Relaxed point defects in Bi2Ti4O11 (C2/c)

Each is one defect in a periodic cell, named by the atoms that it adds and removes. Nearby atoms may have rearranged, and its site needn't be the most stable one. Unless it was free, the lattice is the bulk crystal's, which may come from another functional.

N in place of one O atom (Bi12NO65Ti24, charge -1), loosely relaxed in r2SCAN:
102
Lattice="7.335 -5.7071 0.0082 7.335 5.7071 0.0082 -0.8029 0 14.9821" pbc="T T T"
Ti 9.476 -0.919 0.232
Ti 2.134 0.983 0.253
Ti 9.462 2.873 0.253
O 9.332 -2.833 0.503
O 1.985 -0.937 0.493
O 9.34 0.961 0.578
O 6.483 -2.804 1.13
O 6.484 0.964 1.12
O 3.874 1.009 1.249
O 6.471 4.739 1.153
O 3.883 -2.769 1.26
O 11.219 -0.947 1.303
O 8.376 -4.74 1.9
O 8.396 2.865 1.948
O 8.394 -0.941 1.957
Ti 7.999 -2.836 2.11
Ti 8.008 0.946 2.119
Ti 7.997 4.753 2.108
Bi 4.572 -1.207 2.709
Bi 11.898 0.673 2.709
Bi 4.562 2.608 2.691
O 2.514 -0.962 3.34
O 9.841 -2.891 3.354
O 9.846 0.915 3.367
O 7.126 -2.774 3.746
O 7.135 1.041 3.759
O 7.143 4.858 3.76
O 4.422 -2.881 4.152
O 11.759 -0.992 4.159
O 4.426 0.927 4.156
Bi 9.696 -1.217 4.812
Bi 2.374 0.696 4.802
Bi 9.704 2.585 4.814
Ti 6.258 -2.859 5.389
Ti 6.263 0.955 5.394
Ti 6.267 4.759 5.392
O 5.877 -4.748 5.563
O 5.878 -0.942 5.57
O 5.88 2.865 5.566
O 10.391 -2.805 6.239
O 3.054 -0.901 6.245
O 10.38 1.005 6.246
O 7.792 -2.846 6.357
O 7.777 0.964 6.387
O 7.782 4.754 6.389
O 4.936 -2.838 6.978
O 12.26 -0.943 6.977
O 4.931 0.965 6.984
Ti 4.811 -0.931 7.254
Ti 12.168 0.97 7.291
Ti 4.81 2.882 7.253
Ti 9.068 -2.884 7.74
Ti 1.739 -0.981 7.742
Ti 9.088 0.918 7.744
O 8.94 -0.958 7.994
O 1.625 0.943 7.991
O 8.952 2.841 8.013
O 6.122 -4.767 8.568
O 6.097 -0.936 8.61
O 6.115 2.87 8.6
O 3.489 2.826 8.731
O 3.492 -1.01 8.752
O 10.827 0.887 8.753
O 7.954 -2.853 9.371
O 8.008 0.943 9.434
O 8.007 4.751 9.424
Ti 7.651 -4.755 9.648
Ti 7.614 -0.949 9.609
Ti 7.621 2.851 9.614
Bi 4.144 -2.633 10.214
Bi 11.497 -0.745 10.216
Bi 4.12 1.162 10.179
O 9.441 -0.991 10.82
N 2.052 1.07 10.882
O 9.442 2.868 10.851
O 6.649 -4.832 11.207
O 6.748 -1.035 11.25
O 6.751 2.804 11.252
O 4.033 -0.935 11.638
O 4.07 2.904 11.639
O 11.331 0.943 11.669
Bi 9.316 -2.79 12.233
Bi 1.943 -0.66 12.272
Bi 9.281 1.122 12.308
Ti 5.862 -4.754 12.888
Ti 5.848 -0.951 12.868
Ti 5.855 2.859 12.87
O 5.461 -2.861 13.058
O 5.46 0.948 13.056
O 5.489 4.753 13.083
O 2.663 0.933 13.736
O 7.438 -4.74 13.788
O 9.987 -0.822 13.788
O 9.983 2.654 13.791
O 7.337 -0.92 13.907
O 7.356 2.815 13.9
O 4.493 -0.961 14.456
O 11.963 0.946 14.542
O 4.49 2.858 14.459
Ti 4.385 -2.884 14.742
Ti 11.709 -0.97 14.742
Ti 4.401 0.925 14.733

N in place of one O atom (Bi12NO65Ti24, charge +1), loosely relaxed in r2SCAN:
102
Lattice="7.335 -5.7071 0.0082 7.335 5.7071 0.0082 -0.8029 0 14.9821" pbc="T T T"
Ti 9.479 -0.912 0.255
Ti 2.16 1 0.307
Ti 9.491 2.865 0.276
O 9.354 -2.819 0.511
O 2.028 -0.934 0.486
O 9.312 0.971 0.538
O 6.492 -2.793 1.127
O 6.487 0.975 1.112
O 6.507 4.725 1.103
O 3.887 -2.786 1.267
O 11.239 -0.92 1.279
O 3.889 1.022 1.266
O 8.394 -4.737 1.926
O 8.411 2.865 1.942
O 8.406 -0.934 1.954
Ti 8.004 -2.831 2.123
Ti 8.005 0.952 2.117
Ti 8.004 4.754 2.102
Bi 4.591 -1.214 2.728
Bi 11.922 0.696 2.724
Bi 4.585 2.617 2.708
O 9.851 -2.88 3.349
O 2.513 -0.981 3.339
O 9.848 0.907 3.353
O 7.125 -2.775 3.742
O 7.118 1.041 3.734
O 7.109 4.88 3.722
O 4.422 0.921 4.145
O 4.421 -2.908 4.15
O 11.755 -0.971 4.174
Bi 9.675 -1.191 4.775
Bi 2.358 0.687 4.778
Bi 9.689 2.598 4.792
Ti 6.285 -2.863 5.404
Ti 6.24 0.935 5.366
Ti 6.267 4.771 5.373
O 5.888 -4.751 5.611
O 5.871 -0.957 5.553
O 5.883 2.865 5.558
O 10.422 -2.77 6.232
O 3.064 -0.915 6.207
O 7.83 -2.857 6.338
O 7.779 0.926 6.334
O 10.388 1.019 6.251
O 7.815 4.733 6.311
O 4.982 -2.848 7.005
O 12.314 -0.939 7.028
O 4.933 0.956 6.959
Ti 4.806 2.907 7.198
Ti 4.812 -0.917 7.253
Ti 12.109 1.003 7.287
Ti 9.126 -2.857 7.72
Ti 1.759 -1.011 7.676
Ti 9.035 0.894 7.709
O 8.956 -0.981 7.991
O 1.575 0.917 7.958
O 8.882 2.822 7.998
O 6.079 -0.903 8.629
O 3.458 -1.06 8.685
O 10.739 0.902 8.737
O 3.505 2.75 8.718
O 6.05 2.753 8.686
O 5.907 -4.784 8.789
O 7.949 -2.864 9.314
O 7.924 4.722 9.33
Ti 7.622 -4.763 9.422
O 7.983 0.919 9.397
Ti 7.628 -0.976 9.618
Ti 7.739 2.855 9.624
Bi 11.445 -0.664 10.137
Bi 4.805 1.448 10.067
Bi 4.111 -2.502 10.239
O 9.401 -0.966 10.835
O 9.359 2.896 10.856
O 6.686 -1.01 11.225
N 1.197 0.984 11.225
O 6.592 2.568 11.172
O 7.064 -4.722 11.33
O 3.953 -0.815 11.619
O 11.405 0.963 11.633
O 3.992 2.786 11.589
Bi 9.305 -2.772 12.338
Bi 9.326 1.043 12.35
Bi 1.965 -0.77 12.493
Ti 5.858 -0.94 12.882
Ti 5.864 2.859 12.913
Ti 5.868 -4.744 12.97
O 5.449 -2.845 13.046
O 5.494 4.755 13.018
O 5.508 0.944 13.123
O 2.659 0.98 13.736
O 10 -0.771 13.78
O 10.013 2.625 13.804
O 7.416 2.883 13.813
O 7.4 -4.752 13.885
O 7.368 -0.955 13.879
O 4.451 -0.957 14.446
O 4.5 2.87 14.416
O 12.011 0.947 14.527
Ti 11.719 -0.961 14.746
Ti 4.407 0.932 14.744
Ti 4.399 -2.856 14.753

N in place of one O atom (Bi12NO65Ti24, charge +3, atomic moments summing to 1.5 μB), loosely relaxed in r2SCAN:
102
Lattice="7.335 -5.7071 0.0082 7.335 5.7071 0.0082 -0.8029 0 14.9821" pbc="T T T"
Ti 9.478 -0.929 0.237
Ti 9.484 2.861 0.216
O 9.355 -2.879 0.6
O 1.993 -0.919 0.578
O 9.442 0.949 0.572
Ti 2.244 0.954 0.713
O 6.532 -2.843 1.084
O 6.689 0.971 1.065
O 6.519 4.717 1.136
O 4.003 0.966 1.181
O 3.927 -2.782 1.265
O 11.251 -0.951 1.282
O 8.432 -0.937 1.962
O 8.457 2.838 1.985
O 8.416 -4.754 2.164
Ti 7.982 -2.777 2.155
Ti 8.17 0.948 2.239
Ti 8.006 4.656 2.178
Bi 11.877 0.775 2.685
Bi 4.616 -1.202 2.767
Bi 4.613 2.814 2.839
O 9.856 -2.847 3.419
O 2.546 -0.984 3.389
O 9.842 0.934 3.406
O 7.109 1.011 3.731
O 7.078 -2.698 3.754
O 7.128 4.707 3.793
O 4.421 -2.904 4.167
O 11.753 -0.981 4.152
O 4.42 0.965 4.154
Bi 2.37 0.784 4.767
Bi 9.685 -1.155 4.894
Bi 9.706 2.71 4.863
Ti 6.264 -2.853 5.411
Ti 6.259 0.953 5.383
Ti 6.269 4.768 5.426
O 5.881 -4.747 5.569
O 5.835 -0.936 5.569
O 5.845 2.861 5.571
O 10.389 1.018 6.241
O 10.388 -2.825 6.264
O 3.033 -0.908 6.262
O 7.789 0.952 6.336
O 7.798 -2.838 6.362
O 7.748 4.764 6.444
O 4.943 -2.843 7.01
O 12.222 -0.932 6.997
O 4.947 0.972 7.039
Ti 4.792 -0.916 7.23
Ti 12.114 0.984 7.233
Ti 4.781 2.871 7.218
Ti 1.751 -0.956 7.746
Ti 9.062 0.936 7.732
Ti 9.057 -2.876 7.762
O 8.926 -0.954 7.992
O 1.583 0.941 8.035
O 8.887 2.857 8
O 6.072 -4.816 8.661
O 3.481 -1.02 8.748
O 6.04 -0.987 8.656
O 10.801 0.92 8.725
O 6.035 2.96 8.677
O 3.467 2.87 8.762
O 7.976 -2.851 9.427
O 7.932 0.949 9.376
Ti 7.585 -4.724 9.618
O 0.784 -0.957 9.597
Ti 7.586 -0.94 9.586
Ti 7.582 2.827 9.559
Bi 4.287 -2.639 10.045
Bi 11.515 -0.862 9.966
Bi 4.196 1.135 10.177
O 9.475 -0.877 10.763
O 2.166 1.024 10.831
O 9.546 2.777 10.764
O 6.803 -4.827 11.319
O 6.801 -1.014 11.264
O 6.885 2.805 11.301
O 4.022 -0.955 11.504
O 11.387 0.9 11.622
O 4.097 2.928 11.57
Bi 1.836 -0.963 11.81
Bi 9.357 -2.511 12.199
Bi 9.291 1.115 12.276
Ti 5.575 -4.77 12.699
Ti 5.85 -0.969 12.849
Ti 5.865 2.864 12.84
O 5.467 -2.871 13.032
O 5.455 0.941 13.007
O 5.545 4.75 13.103
N 1.355 0.944 13.546
O 9.985 -0.935 13.725
O 9.968 2.727 13.736
O 7.477 -4.709 13.886
O 7.335 -0.965 13.923
O 7.318 2.807 13.964
O 4.464 -0.931 14.41
O 4.44 2.809 14.4
O 11.92 0.933 14.478
Ti 4.39 -2.849 14.746
Ti 11.759 -0.988 14.778
Ti 4.666 0.943 14.828

N in place of one O atom (Bi12NO65Ti24, atomic moments summing to 0.7 μB), loosely relaxed in r2SCAN:
102
Lattice="7.335 -5.7071 0.0082 7.335 5.7071 0.0082 -0.8029 0 14.9821" pbc="T T T"
Ti 9.454 -0.929 0.267
Ti 2.137 0.979 0.261
Ti 9.47 2.867 0.261
O 9.342 -2.846 0.526
O 2.01 -0.94 0.496
O 9.336 0.953 0.526
O 6.494 -2.843 1.114
O 6.491 0.949 1.137
O 6.496 4.746 1.134
O 3.887 -2.801 1.259
O 11.221 -0.897 1.252
O 3.881 0.99 1.252
O 8.387 -4.752 1.916
O 8.396 -0.948 1.94
O 8.403 2.857 1.942
Ti 7.999 -2.855 2.118
Ti 8.014 0.95 2.134
Ti 8.016 4.748 2.126
Bi 4.57 -1.208 2.695
Bi 11.902 0.696 2.701
Bi 4.563 2.597 2.696
O 2.512 -0.967 3.34
O 9.839 -2.893 3.356
O 9.846 0.918 3.354
O 7.123 -2.769 3.742
O 7.145 1.033 3.762
O 7.143 4.838 3.752
O 4.419 -2.884 4.147
O 11.758 -0.992 4.142
O 4.427 0.925 4.153
Bi 9.705 -1.214 4.818
Bi 2.371 0.702 4.812
Bi 9.701 2.597 4.813
Ti 6.264 -2.854 5.391
Ti 6.263 0.952 5.398
Ti 6.264 4.756 5.389
O 5.875 -4.748 5.551
O 5.875 -0.941 5.568
O 5.879 2.861 5.562
O 10.39 -2.813 6.24
O 3.053 -0.901 6.245
O 10.369 1.005 6.242
O 7.791 -2.842 6.364
O 7.772 0.96 6.396
O 7.776 4.756 6.389
O 4.931 -2.838 6.972
O 12.248 -0.941 6.96
O 4.935 0.967 6.991
Ti 4.812 -0.931 7.249
Ti 12.139 0.974 7.245
Ti 4.809 2.883 7.245
Ti 9.076 -2.886 7.745
Ti 1.742 -0.974 7.737
Ti 9.072 0.923 7.751
O 8.951 -0.96 8.011
O 1.614 0.944 7.982
O 8.952 2.849 8.022
O 6.09 -4.776 8.551
O 6.105 -0.945 8.605
O 6.113 2.887 8.601
O 3.5 2.809 8.739
O 3.497 -0.988 8.752
O 10.824 0.903 8.751
O 7.975 -2.861 9.395
O 8 0.947 9.434
O 8.021 4.766 9.441
Ti 7.587 -4.748 9.607
Ti 7.615 -0.954 9.607
Ti 7.62 2.86 9.608
Bi 4.154 -2.609 10.199
Bi 11.507 -0.691 10.189
Bi 4.198 1.186 10.168
O 9.45 -0.945 10.849
N 2.08 0.927 10.79
O 9.438 2.882 10.854
O 6.641 -4.828 11.194
O 6.739 -1.03 11.243
O 6.747 2.773 11.246
O 4.043 -0.933 11.643
O 4.052 2.873 11.645
O 11.332 0.977 11.656
Bi 9.356 -2.606 12.34
Bi 9.272 1.196 12.287
Bi 1.994 -0.688 12.375
Ti 5.866 -4.76 12.881
Ti 5.862 -0.958 12.869
Ti 5.871 2.849 12.874
O 5.47 -2.866 13.064
O 5.492 0.938 13.074
O 5.482 4.744 13.065
O 9.983 -1.023 13.736
O 2.669 0.963 13.731
O 7.426 -4.766 13.808
O 9.987 2.733 13.766
O 7.373 -0.972 13.881
O 7.383 2.842 13.877
O 4.498 -0.965 14.463
O 11.892 0.928 14.493
O 4.539 2.842 14.48
Ti 4.396 -2.89 14.734
Ti 4.419 0.92 14.746
Ti 11.753 -0.987 14.758

N in place of one O atom (Bi12NO65Ti24, charge +2, atomic moments summing to 0.7 μB), relaxed in r2SCAN:
102
Lattice="7.335 -5.7071 0.0082 7.335 5.7071 0.0082 -0.8029 0 14.9821" pbc="T T T"
Ti 9.454 -0.926 0.269
Ti 2.156 1.009 0.293
Ti 9.487 2.858 0.297
O 9.353 -2.828 0.532
O 2.049 -0.937 0.477
O 9.325 0.962 0.497
O 6.508 -2.808 1.13
O 6.502 0.938 1.116
O 6.524 4.741 1.097
O 11.229 -0.887 1.248
O 3.886 -2.807 1.273
O 3.897 1.017 1.277
O 8.407 -4.745 1.945
O 8.411 -0.94 1.948
O 8.408 2.86 1.934
Ti 8.009 0.948 2.131
Ti 8.023 4.76 2.121
Ti 8.021 -2.846 2.152
Bi 4.58 -1.198 2.744
Bi 11.917 0.721 2.718
Bi 4.578 2.604 2.729
O 2.498 -0.987 3.344
O 9.838 0.909 3.346
O 9.845 -2.874 3.359
O 7.108 1.043 3.728
O 7.104 4.867 3.713
O 7.126 -2.78 3.751
O 4.412 -2.914 4.145
O 11.755 -0.96 4.166
O 4.406 0.914 4.151
Bi 9.684 -1.166 4.782
Bi 2.336 0.699 4.78
Bi 9.682 2.599 4.79
Ti 6.282 -2.857 5.412
Ti 6.237 0.933 5.371
Ti 6.253 4.765 5.365
O 5.854 -0.954 5.542
O 5.895 -4.752 5.609
O 5.867 2.859 5.553
O 10.414 -2.78 6.235
O 3.057 -0.901 6.202
O 10.373 0.993 6.235
O 7.777 0.916 6.327
O 7.806 4.71 6.299
O 7.808 -2.831 6.367
O 4.947 -2.847 6.981
O 12.298 -0.941 7.013
O 4.951 0.956 6.978
Ti 4.798 -0.914 7.246
Ti 12.085 1.006 7.244
Ti 4.803 2.905 7.2
Ti 9.141 -2.848 7.722
Ti 1.752 -1.018 7.66
Ti 9.019 0.894 7.715
O 1.542 0.92 7.91
O 8.953 -0.985 8.012
O 8.877 2.819 7.994
O 6.071 -0.965 8.63
O 3.448 -1.047 8.68
O 10.725 0.928 8.728
O 3.502 2.743 8.721
O 6.035 2.779 8.702
O 5.879 -4.776 8.762
Ti 7.599 -4.755 9.348
O 7.923 4.727 9.315
O 8.004 -2.887 9.385
O 7.942 0.917 9.376
Ti 7.615 -0.977 9.612
Ti 7.729 2.867 9.617
Bi 11.48 -0.607 10.115
Bi 4.81 1.48 10.089
Bi 4.131 -2.488 10.202
O 9.422 -0.891 10.849
O 9.365 2.875 10.854
O 6.696 -1.023 11.227
N 0.998 0.804 11.214
O 6.616 2.562 11.178
O 6.977 -4.831 11.306
O 3.976 -0.84 11.631
O 11.424 0.992 11.638
O 4.031 2.856 11.601
Bi 9.361 -2.57 12.344
Bi 9.329 1.141 12.322
Bi 2.064 -0.829 12.641
Ti 5.86 -0.94 12.877
Ti 5.883 2.859 12.919
Ti 5.815 -4.752 13.031
O 5.471 -2.851 13.08
O 5.518 0.942 13.123
O 5.494 4.751 13.051
O 9.997 -0.978 13.728
O 2.662 1 13.752
O 10.021 2.735 13.774
O 7.452 2.895 13.79
O 7.374 -4.762 13.907
O 7.387 -0.978 13.859
O 4.437 -0.956 14.438
O 11.911 0.938 14.516
O 4.558 2.85 14.457
Ti 4.417 -2.835 14.785
Ti 11.74 -0.992 14.787
Ti 4.415 0.94 14.767

Al in place of one Ti atom (AlBi12O66Ti23, charge -1), loosely relaxed in r2SCAN:
102
Lattice="7.335 -5.7071 0.0082 7.335 5.7071 0.0082 -0.8029 0 14.9821" pbc="T T T"
Ti 9.468 -0.975 0.268
Al 2.179 0.973 0.275
Ti 9.467 2.93 0.262
O 9.365 -2.849 0.498
O 2.032 -0.921 0.474
O 9.309 0.966 0.537
O 6.48 -2.839 1.123
O 6.481 4.765 1.128
O 6.441 0.96 1.158
O 3.881 -2.816 1.255
O 11.217 -0.884 1.259
O 3.825 0.973 1.254
O 8.423 -4.746 1.86
O 8.379 -0.953 1.931
O 8.382 2.886 1.921
Ti 8.026 -2.887 2.084
Ti 8.016 0.957 2.072
Ti 8.02 4.797 2.092
Bi 4.545 2.566 2.636
Bi 4.556 -1.179 2.658
Bi 11.912 0.712 2.696
O 9.844 -2.885 3.349
O 2.51 -0.979 3.342
O 9.854 0.925 3.347
O 7.151 -2.825 3.739
O 7.15 4.892 3.741
O 7.167 1.043 3.757
O 4.432 -2.876 4.133
O 4.434 0.916 4.129
O 11.771 -0.967 4.152
Bi 9.719 -1.205 4.791
Bi 2.378 0.697 4.8
Bi 9.714 2.6 4.798
Ti 6.27 -2.851 5.362
Ti 6.276 0.955 5.36
Ti 6.268 4.761 5.368
O 5.876 -4.745 5.576
O 5.882 -0.943 5.556
O 5.879 2.866 5.56
O 10.385 -2.799 6.246
O 3.053 -0.904 6.235
O 10.386 1.007 6.253
O 7.779 -2.849 6.378
O 7.774 0.949 6.392
O 7.785 4.754 6.369
O 4.934 -2.84 6.978
O 12.272 -0.939 6.988
O 4.925 0.962 6.966
Ti 4.813 -0.918 7.248
Ti 4.807 2.884 7.243
Ti 12.145 0.987 7.262
Ti 9.063 -2.883 7.744
Ti 1.731 -0.976 7.738
Ti 9.066 0.923 7.744
O 8.945 -0.967 8.019
O 1.6 0.936 7.998
O 8.941 2.84 8.016
O 6.085 -4.755 8.629
O 6.106 -0.946 8.599
O 6.097 2.842 8.601
O 3.485 -0.999 8.74
O 3.485 2.784 8.737
O 10.818 0.9 8.755
O 7.993 -2.866 9.424
O 7.999 0.94 9.429
O 7.987 4.746 9.417
Ti 7.601 -4.76 9.632
Ti 7.611 -0.955 9.619
Ti 7.604 2.85 9.614
Bi 4.133 -2.595 10.222
Bi 11.475 -0.67 10.231
Bi 4.161 1.208 10.195
O 9.422 -0.93 10.865
O 2.103 0.983 10.855
O 9.411 2.882 10.858
O 6.702 -1.025 11.234
O 6.7 2.756 11.232
O 6.755 -4.843 11.265
O 3.997 -0.918 11.669
O 11.334 1.004 11.653
O 4.006 2.878 11.657
Bi 9.284 1.204 12.328
Bi 9.295 -2.619 12.35
Bi 1.954 -0.653 12.374
Ti 5.858 -0.951 12.885
Ti 5.858 2.859 12.883
Ti 5.94 -4.754 12.956
O 5.484 -2.854 13.075
O 5.442 0.946 13.074
O 5.475 4.746 13.066
O 9.987 -0.996 13.741
O 9.985 2.803 13.742
O 2.608 0.95 13.768
O 7.383 2.833 13.845
O 7.387 -4.761 13.943
O 7.378 -0.934 13.857
O 4.51 -0.958 14.483
O 11.871 0.942 14.491
O 4.525 2.845 14.495
Ti 4.401 -2.882 14.737
Ti 4.371 0.927 14.732
Ti 11.734 -0.972 14.75

Al in place of one Ti atom (AlBi12O66Ti23, charge +1), loosely relaxed in r2SCAN:
102
Lattice="7.335 -5.7071 0.0082 7.335 5.7071 0.0082 -0.8029 0 14.9821" pbc="T T T"
Ti 9.453 -0.922 0.247
Ti 2.129 0.977 0.206
Ti 9.454 2.877 0.247
O 9.301 -2.85 0.482
O 1.961 -0.934 0.478
O 9.307 0.964 0.506
O 6.454 -2.84 1.136
O 6.463 4.743 1.125
O 3.867 -2.78 1.241
O 11.204 -0.9 1.247
O 3.848 1.009 1.23
O 6.45 0.975 1.169
O 8.356 -4.751 1.883
O 8.388 -0.949 1.925
O 8.42 2.864 1.967
Ti 7.99 -2.868 2.09
Ti 7.997 0.942 2.108
Ti 7.988 4.768 2.087
Bi 4.608 -1.221 2.682
Bi 11.903 0.67 2.727
Bi 4.567 2.591 2.668
O 9.832 -2.922 3.328
O 2.521 -0.972 3.331
O 9.838 0.918 3.307
O 7.134 -2.742 3.743
O 7.141 4.807 3.745
O 7.186 1.052 3.788
O 4.379 -2.875 4.131
O 4.455 0.925 4.141
O 11.724 -1.006 4.157
Bi 9.602 2.679 4.62
Bi 9.641 -1.247 4.756
Bi 2.405 0.687 4.808
Ti 6.285 -2.851 5.387
Ti 6.241 0.951 5.382
Ti 6.287 4.752 5.385
O 5.827 -4.75 5.486
O 5.866 -0.958 5.568
O 5.88 2.874 5.592
O 10.283 1.008 6.137
O 3.059 -0.929 6.241
O 10.397 -2.742 6.256
O 7.8 -2.868 6.358
O 7.798 4.781 6.359
O 7.706 0.933 6.465
O 4.993 -2.902 7.044
O 4.907 0.96 6.97
Ti 11.868 0.982 6.987
O 12.335 -0.874 7.084
Ti 4.83 -0.921 7.27
Ti 4.833 2.886 7.278
Ti 9.094 -2.877 7.743
Ti 1.755 -0.979 7.73
Ti 8.963 0.933 7.801
O 8.981 -0.97 8.036
O 1.521 0.937 8.034
O 8.941 2.857 8.02
O 6.127 -0.971 8.601
O 6.108 2.856 8.624
O 3.502 -0.982 8.73
O 10.9 0.945 8.677
O 3.499 2.719 8.721
O 7.996 0.943 9.434
O 8.058 -2.886 9.465
O 0.687 -0.926 9.452
Ti 7.644 -1.024 9.631
Ti 7.644 2.927 9.635
Al 8.007 -4.756 9.693
O 6.099 -4.735 9.816
Bi 11.551 -0.672 10.122
Bi 4.201 -2.625 10.162
Bi 4.229 1.188 10.205
O 2.138 0.942 10.824
O 9.466 2.859 10.834
O 9.445 -0.866 10.865
O 6.773 -4.766 11.167
O 6.73 -1.054 11.237
O 6.751 2.781 11.251
O 4.05 -0.931 11.64
O 11.398 0.978 11.612
O 4.04 2.865 11.634
Bi 9.327 -2.577 12.277
Bi 2.011 -0.783 12.31
Bi 9.319 1.161 12.26
Ti 5.797 -4.751 12.924
Ti 5.86 -0.953 12.868
Ti 5.856 2.856 12.869
O 5.456 -2.854 13.067
O 5.469 0.943 13.065
O 5.459 4.746 13.057
O 7.408 -4.764 13.721
O 9.981 -0.984 13.73
O 2.656 0.869 13.726
O 9.974 2.822 13.731
O 7.381 -0.949 13.852
O 7.359 2.853 13.879
O 4.533 -0.956 14.484
O 11.884 0.946 14.463
O 4.506 2.84 14.471
Ti 4.374 -2.853 14.736
Ti 11.713 -1.002 14.738
Ti 4.389 0.924 14.735

Al in place of one Ti atom (AlBi12O66Ti23, charge +3), loosely relaxed in r2SCAN:
102
Lattice="7.335 -5.7071 0.0082 7.335 5.7071 0.0082 -0.8029 0 14.9821" pbc="T T T"
Ti 2.117 0.978 0.208
Ti 9.453 -0.923 0.257
Ti 9.459 2.879 0.265
O 9.308 -2.846 0.474
O 1.964 -0.934 0.464
O 9.316 0.965 0.506
O 6.461 -2.818 1.124
O 6.466 4.73 1.125
O 3.871 -2.775 1.235
O 11.206 -0.905 1.244
O 3.847 1.006 1.217
O 6.458 0.976 1.151
O 8.351 -4.748 1.871
O 8.396 -0.946 1.931
O 8.431 2.864 1.971
Ti 7.992 -2.864 2.094
Ti 7.998 0.943 2.109
Ti 7.992 4.77 2.092
Bi 4.598 -1.199 2.688
Bi 11.913 0.683 2.719
Bi 4.559 2.605 2.669
O 9.825 -2.925 3.33
O 2.518 -0.961 3.333
O 9.843 0.912 3.316
O 7.133 -2.741 3.743
O 7.184 1.048 3.79
O 7.149 4.811 3.75
O 4.385 -2.868 4.13
O 11.734 -1.007 4.148
O 4.459 0.938 4.153
Bi 9.607 2.697 4.615
Bi 9.652 -1.23 4.741
Bi 2.404 0.706 4.807
Ti 6.277 -2.85 5.374
Ti 6.237 0.956 5.368
Ti 6.287 4.763 5.375
O 5.815 -4.746 5.48
O 5.866 -0.952 5.582
O 5.887 2.879 5.606
O 10.278 1.002 6.146
O 3.064 -0.925 6.25
O 10.402 -2.752 6.264
O 7.79 -2.88 6.371
O 7.79 4.807 6.379
O 7.695 0.936 6.471
O 4.895 0.969 7.013
Ti 11.87 0.982 6.984
O 4.982 -2.9 7.05
O 12.325 -0.871 7.08
Ti 4.83 -0.928 7.258
Ti 4.835 2.9 7.259
Ti 9.088 -2.863 7.723
Ti 1.758 -0.985 7.715
Ti 8.947 0.936 7.794
O 8.985 -0.967 8.046
O 8.958 2.855 8.032
O 1.619 0.942 8.052
O 6.107 -0.973 8.62
O 6.094 2.872 8.643
O 10.908 0.948 8.708
O 3.501 -0.995 8.76
O 3.5 2.822 8.772
O 8.004 -2.912 9.438
O 0.668 -0.911 9.441
O 7.978 0.941 9.429
Ti 7.636 -1.034 9.637
Ti 7.64 2.925 9.643
Al 0.73 0.947 9.678
O 6.092 -4.759 9.867
Bi 4.157 -2.684 10.116
Bi 11.459 -0.78 10.101
Bi 4.222 1.157 10.153
O 2.155 0.95 10.845
O 9.456 2.85 10.842
O 9.432 -0.922 10.856
O 6.782 -4.767 11.137
O 6.756 -1.046 11.246
O 6.765 2.79 11.254
O 4.073 -0.949 11.59
O 11.398 0.956 11.593
O 4.066 2.904 11.584
Bi 9.352 -2.636 12.342
Bi 2.048 -0.814 12.35
Bi 9.319 1.138 12.315
Ti 5.864 -0.952 12.854
Ti 5.87 2.851 12.865
Ti 5.769 -4.755 12.964
O 5.456 0.944 13.036
O 5.461 -2.857 13.052
O 5.474 4.747 13.051
O 7.405 -4.757 13.718
O 9.984 -0.97 13.717
O 2.654 0.91 13.699
O 9.976 2.826 13.713
O 7.373 -0.943 13.861
O 7.366 2.836 13.879
O 4.493 2.842 14.445
O 4.504 -0.95 14.451
O 11.881 0.948 14.469
Ti 4.379 -2.834 14.744
Ti 11.716 -1.01 14.75
Ti 4.386 0.929 14.74
